Relaxed structures: Ti4AgC3

The amount of B in Ti4AgC3 was varied, by putting it in place of one C atom (site 2 of 2) in cells of 48 and 16 atoms. In each cell the atoms and the lattice relaxed.

Ti4AgC3 (P63/mmc), relaxed in AM05 (SIESTA):
{"group": "P6_3/mmc", "cell": {"a": 3.05, "c": 23.699}, "sites": [["Ag", "2c", "1/3", "2/3", 0.25], ["C", "2a", 0, 0, 0], ["C", "4f", "1/3", "2/3", 0.6067], ["Ti", "4e", 0, 0, 0.1512], ["Ti", "4f", "1/3", "2/3", 0.0503]]}

B substituting for C (site 2 of 2) in Ti4AgC3 (P63/mmc), 5.56% B, relaxed in r2SCAN (our DFT code):
{"group": "P31m", "cell": {"a": 5.327, "c": 23.941}, "sites": [["Ag", "1a", 0, 0, 0.2496], ["Ag", "2b", "1/3", "2/3", 0.2497], ["Ag", "3c", 0, 0.3343, 0.7512], ["B", "1a", 0, 0, 0.6076], ["C", "1a", 0, 0, 0.8936], ["C", "2b", "1/3", "2/3", 0.6064], ["C", "2b", "1/3", "2/3", 0.8935], ["C", "3c", 0, 0.3333, 0.1069], ["C", "3c", 0, 0.3333, 0.3925], ["C", "3c", 0, 0.6667, 0.0002], ["C", "3c", 0, 0.6668, 0.4993], ["Ti", "1a", 0, 0, 0.0503], ["Ti", "1a", 0, 0, 0.4493], ["Ti", "2b", "1/3", "2/3", 0.0503], ["Ti", "2b", "1/3", "2/3", 0.449], ["Ti", "3c", 0, 0.3333, 0.9501], ["Ti", "3c", 0, 0.3373, 0.5494], ["Ti", "3c", 0, 0.6562, 0.652], ["Ti", "3c", 0, 0.6667, 0.1509], ["Ti", "3c", 0, 0.6668, 0.8496], ["Ti", "3c", 0, 0.6669, 0.3485]]}

B substituting for C (site 2 of 2) in Ti4AgC3 (P63/mmc), 5.56% B, relaxed in PBEsol (our DFT code):
{"group": "P31m", "cell": {"a": 5.287, "c": 23.669}, "sites": [["Ag", "1a", 0, 0, 0.2496], ["Ag", "2b", "1/3", "2/3", 0.2496], ["Ag", "3c", 0, 0.334, 0.7512], ["B", "1a", 0, 0, 0.6076], ["C", "1a", 0, 0, 0.8936], ["C", "2b", "1/3", "2/3", 0.6064], ["C", "2b", "1/3", "2/3", 0.8936], ["C", "3c", 0, 0.3333, 0.107], ["C", "3c", 0, 0.3333, 0.3924], ["C", "3c", 0, 0.6667, 0.0003], ["C", "3c", 0, 0.6669, 0.4993], ["Ti", "1a", 0, 0, 0.0506], ["Ti", "1a", 0, 0, 0.449], ["Ti", "2b", "1/3", "2/3", 0.0505], ["Ti", "2b", "1/3", "2/3", 0.4487], ["Ti", "3c", 0, 0.3333, 0.95], ["Ti", "3c", 0, 0.3381, 0.5495], ["Ti", "3c", 0, 0.6561, 0.6526], ["Ti", "3c", 0, 0.6666, 0.8491], ["Ti", "3c", 0, 0.6667, 0.1514], ["Ti", "3c", 0, 0.6669, 0.3479]]}

B substituting for C (site 2 of 2) in Ti4AgC3 (P63/mmc), 5.56% B, relaxed in HSE06 (our DFT code):
{"group": "P31m", "cell": {"a": 5.301, "c": 23.996}, "sites": [["Ag", "1a", 0, 0, 0.2496], ["Ag", "2b", "1/3", "2/3", 0.2497], ["Ag", "3c", 0, 0.3342, 0.7512], ["B", "1a", 0, 0, 0.6065], ["C", "1a", 0, 0, 0.8945], ["C", "2b", "1/3", "2/3", 0.6057], ["C", "2b", "1/3", "2/3", 0.8943], ["C", "3c", 0, 0.3333, 0.3932], ["C", "3c", 0, 0.3333, 0.1062], ["C", "3c", 0, 0.6667, 0.0003], ["C", "3c", 0, 0.6667, 0.4992], ["Ti", "1a", 0, 0, 0.05], ["Ti", "1a", 0, 0, 0.4496], ["Ti", "2b", "1/3", "2/3", 0.0499], ["Ti", "2b", "1/3", "2/3", 0.4494], ["Ti", "3c", 0, 0.3333, 0.9506], ["Ti", "3c", 0, 0.3372, 0.549], ["Ti", "3c", 0, 0.6567, 0.6509], ["Ti", "3c", 0, 0.6667, 0.1499], ["Ti", "3c", 0, 0.6668, 0.3494], ["Ti", "3c", 0, 0.6669, 0.8507]]}

B substituting for C (site 2 of 2) in Ti4AgC3 (P63/mmc), 5.56% B, relaxed in HSEsol (our DFT code):
{"group": "P31m", "cell": {"a": 5.264, "c": 23.755}, "sites": [["Ag", "1a", 0, 0, 0.2496], ["Ag", "2b", "1/3", "2/3", 0.2496], ["Ag", "3c", 0, 0.3341, 0.7512], ["B", "1a", 0, 0, 0.6069], ["C", "1a", 0, 0, 0.8941], ["C", "2b", "1/3", "2/3", 0.606], ["C", "2b", "1/3", "2/3", 0.894], ["C", "3c", 0, 0.3333, 0.3929], ["C", "3c", 0, 0.3333, 0.1065], ["C", "3c", 0, 0.6667, 0.0003], ["C", "3c", 0, 0.6668, 0.4992], ["Ti", "1a", 0, 0, 0.0502], ["Ti", "1a", 0, 0, 0.4494], ["Ti", "2b", "1/3", "2/3", 0.0502], ["Ti", "2b", "1/3", "2/3", 0.4491], ["Ti", "3c", 0, 0.3333, 0.9503], ["Ti", "3c", 0, 0.3375, 0.5493], ["Ti", "3c", 0, 0.6567, 0.6518], ["Ti", "3c", 0, 0.6667, 0.1507], ["Ti", "3c", 0, 0.6668, 0.3486], ["Ti", "3c", 0, 0.6669, 0.8499]]}

B substituting for C (site 2 of 2) in Ti4AgC3 (P63/mmc), 16.7% B, relaxed in r2SCAN (our DFT code):
16
Lattice="3.0832 0 0 -1.5416 2.6701 0 0 0 24.0467" pbc="T T T"
C 0 0 0.018
Ti 0 1.78 1.215
C 1.542 0.89 2.57
Ti 0 0 3.62
Ag 0 1.78 5.984
Ti 0 0 8.346
C 1.542 0.89 9.401
Ti 0 1.78 10.753
C 0 0 11.96
Ti 1.542 0.89 13.156
B 0 1.78 14.588
Ti 0 0 15.769
Ag 1.542 0.89 18.124
Ti 0 0 20.466
C 0 1.78 21.512
Ti 1.542 0.89 22.869

B substituting for C (site 2 of 2) in Ti4AgC3 (P63/mmc), 16.7% B, relaxed in PBEsol (our DFT code):
16
Lattice="3.0563 0 0 -1.5281 2.6468 0 0 0 23.8173" pbc="T T T"
C 0 0 0.024
Ti 0 1.765 1.212
C 1.528 0.882 2.547
Ti 0 0 3.597
Ag 0 1.765 5.925
Ti 0 0 8.248
C 1.528 0.882 9.306
Ti 0 1.765 10.631
C 0 0 11.842
Ti 1.528 0.882 13.017
B 0 1.765 14.44
Ti 0 0 15.646
Ag 1.528 0.882 17.955
Ti 0 0 20.27
C 0 1.765 21.317
Ti 1.528 0.882 22.653

B substituting for C (site 2 of 2) in Ti4AgC3 (P63/mmc), 16.7% B, relaxed in HSE06 (our DFT code):
16
Lattice="3.0681 0 0 -1.5341 2.6571 0 0 0 24.1438" pbc="T T T"
C 0 0 0.031
Ti 0 1.771 1.219
C 1.534 0.886 2.57
Ti 0 0 3.617
Ag 0 1.771 6.008
Ti 0 0 8.399
C 1.534 0.886 9.449
Ti 0 1.771 10.803
C 0 0 11.994
Ti 1.534 0.886 13.195
B 0 1.771 14.609
Ti 0 0 15.765
Ag 1.534 0.886 18.211
Ti 0 0 20.59
C 0 1.771 21.636
Ti 1.534 0.886 22.983

B substituting for C (site 2 of 2) in Ti4AgC3 (P63/mmc), 16.7% B, relaxed in HSEsol (our DFT code):
16
Lattice="3.0459 0 0 -1.5229 2.6378 0 0 0 23.8979" pbc="T T T"
C 0 0 0.029
Ti 0 1.759 1.211
C 1.523 0.879 2.55
Ti 0 0 3.597
Ag 0 1.759 5.946
Ti 0 0 8.296
C 1.523 0.879 9.346
Ti 0 1.759 10.686
C 0 0 11.875
Ti 1.523 0.879 13.065
B 0 1.759 14.473
Ti 0 0 15.633
Ag 1.523 0.879 18.023
Ti 0 0 20.36
C 0 1.759 21.405
Ti 1.523 0.879 22.741

B substituting for C (site 2 of 2) in Ti4AgC3 (P63/mmc), 16.7% B, relaxed in AM05 (SIESTA):
16
Lattice="3.058 0 0 -1.529 2.6483 0 0 0 23.883" pbc="T T T"
C 0 0 0.022
Ti 0 1.766 1.213
C 1.529 0.883 2.547
Ti 0 0 3.601
Ag 0 1.766 5.941
Ti 0 0 8.277
C 1.529 0.883 9.339
Ti 0 1.766 10.663
C 0 0 11.878
Ti 1.529 0.883 13.054
B 0 1.766 14.473
Ti 0 0 15.684
Ag 1.529 0.883 18.004
Ti 0 0 20.33
C 0 1.766 21.38
Ti 1.529 0.883 22.716
